Relaxed structures: I-42d CuInSe2(110) on P-4m2 AlInAs2(100) [zincblende (110)]

1 cell of CuInSe2(110) on 2 of AlInAs2(100), with [1-1-1] along [011]; the film is strained by +1.6% and +1.2% in the plane and −1.2% along its normal. The learned potential PET-MAD placed the film on the substrate, for up to three pairs of terminations. DFT then relaxed up to 6 Å on each side of the interface, with the rest of the substrate held and the rest of the film rigid, and the same atoms of each slab alone.

The interface (12 Al, 24 As, 11 Cu, 23 In and 22 Se atoms), relaxed in r2SCAN+rVV10:
92
Lattice="4.1398 5.8982 0 -4.1398 5.8982 0 0 0 60.48" pbc="T T F"
As -2.072 4.077 7.594
As 2.068 4.077 7.594
In -0.002 5.458 8.249
In -0.002 11.357 8.249
As 0.001 1.599 9.84
Al -2.068 2.947 9.776
As 0.001 7.498 9.84
Al -2.068 8.846 9.776
As -2.066 4.267 11.898
As 2.074 4.267 11.898
In 0.004 5.884 11.936
In 0.004 11.782 11.936
As 0 1.601 13.981
Al -2.07 2.949 13.981
Al 2.07 2.949 13.981
As 0 7.499 13.981
In 0 0 16.051
As -2.07 4.297 16.051
As 2.07 4.297 16.051
In 0 5.898 16.051
As 0 1.601 18.121
Al -2.07 2.949 18.121
Al 2.07 2.949 18.121
As 0 7.499 18.121
In 0 0 20.191
As -2.07 4.297 20.191
As 2.07 4.297 20.191
In 0 5.898 20.191
As 0 1.601 22.261
Al -2.07 2.949 22.261
Al 2.07 2.949 22.261
As 0 7.499 22.261
In 0 0 24.331
As -2.07 4.297 24.331
As 2.07 4.297 24.331
In 0 5.898 24.331
As -0.004 1.603 26.396
As -0.004 7.486 26.412
Al -2.067 8.845 26.396
Al 2.059 8.843 26.39
As -2.058 4.31 28.447
In -0.014 11.769 28.438
As 2.045 4.292 28.465
In 0.002 5.945 28.541
Al 1.986 8.777 30.44
As -0.009 1.616 30.503
Al -2.008 8.807 30.503
As -0.011 7.401 30.701
Se -1.966 4.374 32.425
Cu 0.069 5.809 32.438
Se 1.94 4.259 32.536
In 4.043 5.826 32.467
Se -0.169 7.215 34.415
In 2.026 8.635 34.535
Cu -2.114 8.68 34.465
Se 0.091 1.325 34.674
Se 2.146 4.264 36.393
In -0.035 5.718 36.548
Se -2.237 4.277 36.643
Cu -0.057 11.603 36.553
Se -0.163 1.332 38.431
In -2.11 8.679 38.551
Cu 2.029 8.678 38.552
Se 0.082 7.23 38.675
Se -1.986 4.281 40.449
Cu -0.04 5.73 40.574
In -0.04 11.627 40.572
Se 1.906 4.28 40.693
Se -0.163 7.23 42.472
Cu -2.111 8.678 42.592
In 2.03 8.679 42.591
Se 0.082 1.331 42.715
Se 2.154 4.281 44.489
In -0.04 5.729 44.612
Cu -0.04 11.628 44.614
Se -2.234 4.28 44.733
Se -0.163 1.332 46.512
In -2.11 8.679 46.632
Cu 2.029 8.678 46.632
Se 0.082 7.23 46.755
Se -1.986 4.278 48.518
Cu -0.052 5.74 48.69
In -0.012 11.646 48.66
Se 1.922 4.311 48.765
Se -0.259 7.314 50.533
In 1.975 8.636 50.649
Se 0.099 1.41 50.761
Cu 1.981 3.043 50.835
In 0.094 5.252 52.048
Cu -0.074 11.241 52.057
Se -2.192 4.254 52.754
Se 2.21 4.203 52.901

The strained slab of I-42d CuInSe2(110) alone (11 Cu, 11 In and 22 Se atoms), relaxed in r2SCAN+rVV10:
44
Lattice="4.1398 5.8982 0 -4.1398 5.8982 0 0 0 34.56" pbc="T T F"
Se 1.83 4.213 6.976
Se -2.036 4.275 7.117
Cu -0.023 5.349 7.807
In -0.19 11.159 7.813
Cu 2.079 3.032 9.025
Se -0.183 7.311 9.11
In 2.078 8.65 9.217
Se 0.172 1.418 9.339
Se 2.138 4.314 11.1
In -0.069 5.75 11.215
Cu -0.032 11.65 11.183
Se -2.24 4.281 11.352
Se -0.167 1.338 13.12
In -2.114 8.684 13.24
Cu 2.025 8.684 13.24
Se 0.079 7.235 13.363
Se -1.99 4.287 15.138
Cu -0.044 5.735 15.262
In -0.043 11.632 15.261
Se 1.903 4.286 15.381
Se -0.167 7.236 17.16
Cu -2.115 8.684 17.28
In 2.026 8.684 17.28
Se 0.079 1.337 17.403
Se 2.15 4.287 19.178
In -0.043 5.734 19.301
Cu -0.044 11.634 19.302
Se -2.237 4.286 19.422
Se -0.167 1.338 21.2
In -2.114 8.684 21.32
Cu 2.025 8.684 21.321
Se 0.079 7.235 21.443
Se -1.99 4.283 23.206
In -0.016 11.652 23.349
Cu -0.055 5.746 23.379
Se 1.918 4.317 23.453
Se -0.263 7.319 25.221
In 1.971 8.642 25.337
Se 0.095 1.416 25.449
Cu 1.977 3.049 25.523
In 0.09 5.258 26.737
Cu -0.078 11.246 26.745
Se -2.196 4.259 27.442
Se 2.206 4.208 27.59

The interface (12 Al, 24 As, 11 Cu, 23 In and 22 Se atoms), relaxed in r2SCAN+rVV10:
92
Lattice="4.1398 5.8982 0 -4.1398 5.8982 0 0 0 60.48" pbc="T T F"
As -0.004 1.471 7.476
As -0.004 7.369 7.476
Al -2.074 8.454 8.219
Al 2.066 8.454 8.219
In 0.002 0.035 9.708
In 0.002 5.933 9.708
As -2.07 4.321 9.886
As 2.07 4.321 9.886
As 0 1.577 11.873
As 0 7.475 11.873
Al -2.07 8.831 11.928
Al 2.07 8.831 11.928
In 0 0 13.972
As -2.07 4.297 13.972
As 2.07 4.297 13.972
In 0 5.898 13.972
As 0 1.601 16.041
Al -2.07 2.949 16.041
Al 2.07 2.949 16.041
As 0 7.499 16.041
In 0 0 18.111
As -2.07 4.297 18.111
As 2.07 4.297 18.111
In 0 5.898 18.111
As 0 1.601 20.181
Al -2.07 2.949 20.181
Al 2.07 2.949 20.181
As 0 7.499 20.181
In 0 0 22.251
As -2.07 4.297 22.251
As 2.07 4.297 22.251
In 0 5.898 22.251
As 0 1.601 24.321
Al -2.07 2.949 24.321
Al 2.07 2.949 24.321
As 0 7.499 24.321
In -0.002 0.004 26.394
As -2.064 4.313 26.367
As 2.073 4.297 26.385
In 0.012 5.908 26.403
Al 2.074 8.832 28.403
As 0.014 1.614 28.468
Al 2.083 2.986 28.479
As 0.003 7.504 28.485
As -2.045 4.346 30.415
In 4.06 5.794 30.429
In 0.105 5.844 30.509
As 2.072 4.168 30.612
Cu -1.967 8.729 32.55
In 2.003 8.75 32.548
Se 0.135 1.439 32.628
Se -0.096 7.219 32.757
Se 1.952 4.267 34.507
Cu 0.014 5.715 34.639
Se -1.938 4.279 34.743
In -0.004 11.588 34.688
Se 0.134 7.225 36.53
Cu 2.069 8.679 36.642
In -2.056 8.668 36.652
Se -0.12 1.339 36.784
Se -2.182 4.277 38.547
In 0.011 5.725 38.667
Cu 0.01 11.623 38.668
Se 2.203 4.276 38.79
Se 0.135 1.328 40.565
Cu -2.059 8.674 40.689
In 2.081 8.673 40.688
Se -0.113 7.225 40.809
Se 1.958 4.277 42.587
Cu 0.01 5.724 42.708
In 0.011 11.623 42.707
Se -1.937 4.276 42.83
Se 0.135 7.226 44.605
In -2.059 8.673 44.728
Cu 2.081 8.674 44.729
Se -0.113 1.326 44.849
Se -2.182 4.277 46.627
In 0.011 5.725 46.747
Cu 0.01 11.623 46.748
Se 2.203 4.276 46.871
Se 0.135 1.324 48.633
Cu -2.071 8.685 48.806
In 2.109 8.693 48.776
Se -0.097 7.256 48.88
Se 1.862 4.36 50.649
In -0.044 11.581 50.764
Se -1.92 4.354 50.876
Cu -0.038 5.988 50.95
In -1.925 8.197 52.164
Cu 2.047 8.287 52.172
Se -0.071 1.3 52.869
Se 0.191 7.147 53.017
